Relaxed crystal structures

Mn3O4 (I41/amd), relaxed in r2SCAN+U:
{"group": "I4_1/amd", "origin": 2, "cell": {"a": 5.78, "c": 9.48}, "sites": [["Mn", "4a", 0, 0.75, 0.125], ["Mn", "8d", 0, 0, 0.5], ["O", "16h", 0, 0.4723, 0.258]]}

Mn2O3 (Cc), relaxed in r2SCAN+U:
{"group": "Cc", "cell": {"a": 8.65, "b": 5.199, "c": 5.599, "beta": 124.65}, "sites": [["Mn", "4a", 0.148, 0.7515, 0.444], ["Mn", "4a", 0.3425, 0.7518, 0.0479], ["O", "4a", 0.2376, 0.0522, 0.7092], ["O", "4a", 0.3956, 0.6131, 0.7577], ["O", "4a", 0.0924, 0.5888, 0.7686]]}

Mn2O3 (Pbcn), relaxed in r2SCAN+U:
{"group": "Pbcn", "cell": {"a": 7.071, "b": 5.463, "c": 5.201}, "sites": [["Mn", "8d", 0.1067, 0.7506, 0.023], ["O", "8d", 0.849, 0.6371, 0.1161], ["O", "4c", 0, 0.0795, 0.25]]}

Mn2O3 (R3), relaxed in r2SCAN+U:
{"group": "R3", "cell": {"a": 10.416, "c": 6.409}, "sites": [["Mn", "3a", 0, 0, 0.06], ["Mn", "3a", 0, 0, 0.5166], ["Mn", "9b", 0.4989, -0.0026, 0.008], ["Mn", "9b", 0.4986, -0.0022, 0.5062], ["O", "9b", 0.2176, 0.2599, 0.0943], ["O", "9b", 0.7765, 0.7327, 0.9188], ["O", "9b", 0.3488, 0.5161, 0.3435], ["O", "9b", 0.6493, 0.4766, 0.6628]]}

Mn2O3 (Pca21), relaxed in r2SCAN+U:
{"group": "Pca2_1", "cell": {"a": 5.166, "b": 7.48, "c": 5.15}, "sites": [["Mn", "4a", 0.507, 0.8582, 0.03], ["Mn", "4a", 0.4811, 0.6398, 0.4821], ["O", "4a", 0.3852, 0.5741, 0.108], ["O", "4a", 0.3405, 0.8745, 0.3747], ["O", "4a", 0.8105, 0.7773, 0.2282]]}

Mn2O3 (R-3), relaxed in r2SCAN+U:
{"group": "R-3", "cell": {"a": 5.006, "c": 14.192}, "sites": [["Mn", "6c", 0, 0, 0.3628], ["Mn", "6c", 0, 0, 0.1597], ["O", "18f", 0.3197, 0.0332, 0.2422]]}

Mn2O3 (C2/c), relaxed in r2SCAN+U:
{"group": "C2/c", "cell": {"a": 8.312, "b": 5.408, "c": 5.386, "beta": 120.97}, "sites": [["Mn", "8f", 0.0944, 0.2461, 0.0465], ["O", "4e", 0, 0.4131, 0.25], ["O", "8f", 0.1535, 0.1212, 0.7563]]}

Mn3VO6 (P1), relaxed in r2SCAN+U:
{"group": "P1", "cell": {"a": 5.586, "b": 5.68, "c": 5.425, "alpha": 56.49, "beta": 55.21, "gamma": 52.8}, "sites": [["Mn", "1a", 0.285, 0.285, 0.285], ["Mn", "1a", 0.774, 0.7837, 0.778], ["Mn", "1a", 0.517, 0.496, 0.4843], ["V", "1a", -0.0034, -0.0091, -0.0334], ["O", "1a", 0.0544, 0.344, 0.7119], ["O", "1a", 0.6943, 0.0926, 0.3414], ["O", "1a", 0.3305, 0.7406, 0.0828], ["O", "1a", 0.9115, 0.5869, 0.1753], ["O", "1a", 0.1693, 0.892, 0.6066], ["O", "1a", 0.5705, 0.1802, 0.9094]]}

Mn2VO4 (Imma), relaxed in r2SCAN+U:
{"group": "Imma", "cell": {"a": 5.944, "b": 5.868, "c": 8.974}, "sites": [["Mn", "4e", 0, 0.25, 0.883], ["Mn", "4b", 0, 0, 0.5], ["V", "4c", 0.25, 0.25, 0.25], ["O", "8h", 0, 0.4758, 0.2538], ["O", "8i", 0.2796, 0.25, 0.0183]]}

MnO2 (P-3m1), relaxed in r2SCAN+U:
{"group": "P-3m1", "cell": {"a": 5.573, "c": 4.149}, "sites": [["Mn", "3e", 0.5, 0, 0], ["Mn", "1b", 0, 0, 0.5], ["O", "6i", 0.168, 0.832, 0.2496], ["O", "2d", "1/3", "2/3", 0.7791]]}

Mn5O8 (Imm2), relaxed in r2SCAN+U:
{"group": "Imm2", "cell": {"a": 5.737, "b": 5.792, "c": 8.837}, "sites": [["Mn", "2a", 0, 0, 0.887], ["Mn", "4d", 0, 0.2455, 0.5016], ["Mn", "4c", 0.2432, 0, 0.2532], ["O", "4d", 0, 0.2798, 0.75], ["O", "4d", 0, 0.2132, 0.2499], ["O", "4c", 0.2781, 0, 0.0302], ["O", "4c", 0.2214, 0, 0.4672]]}

Mn7O8 (C2/m), relaxed in r2SCAN+U:
{"group": "C2/m", "cell": {"a": 10.507, "b": 6.313, "c": 5.239, "beta": 107.03}, "sites": [["Mn", "2b", 0, 0.5, 0], ["Mn", "4e", 0.25, 0.25, 0], ["Mn", "4i", 0.2429, 0, 0.481], ["Mn", "4h", 0, 0.2386, 0.5], ["O", "4i", 0.8669, 0, 0.2742], ["O", "8j", 0.1312, 0.2688, 0.2642], ["O", "4i", 0.3694, 0, 0.2506]]}

Mn7V2O10 (P-1), relaxed in r2SCAN+U:
{"group": "P-1", "cell": {"a": 5.364, "b": 5.357, "c": 8.193, "alpha": 110.49, "beta": 78.37, "gamma": 81.09}, "sites": [["Mn", "2i", 0.5107, 0.3954, 0.296], ["Mn", "2i", 0.001, 0.8115, 0.6136], ["Mn", "2i", -0.0034, 0.5859, 0.1902], ["Mn", "1f", 0.5, 0, 0.5], ["V", "2i", 0.5143, 0.1862, 0.9013], ["O", "2i", 0.2794, 0.1803, 0.1416], ["O", "2i", 0.7604, 0.5854, 0.4453], ["O", "2i", 0.2786, 0.0217, 0.7492], ["O", "2i", 0.7139, 0.435, 0.0462], ["O", "2i", 0.2468, 0.8009, 0.3392]]}

Mn7V2O10 (P-1), relaxed in PBE+U:
{"group": "P-1", "cell": {"a": 5.465, "b": 5.421, "c": 8.332, "alpha": 110.8, "beta": 78.39, "gamma": 81.49}, "sites": [["Mn", "2i", 0.5099, 0.3999, 0.2932], ["Mn", "2i", -0.0027, 0.8163, 0.6193], ["Mn", "2i", -0.0039, 0.5854, 0.1952], ["Mn", "1f", 0.5, 0, 0.5], ["V", "2i", 0.5091, 0.1902, 0.9012], ["O", "2i", 0.2882, 0.1744, 0.138], ["O", "2i", 0.7639, 0.5782, 0.4426], ["O", "2i", 0.2817, 0.0208, 0.7466], ["O", "2i", 0.7176, 0.4348, 0.0419], ["O", "2i", 0.249, 0.8017, 0.3365]]}
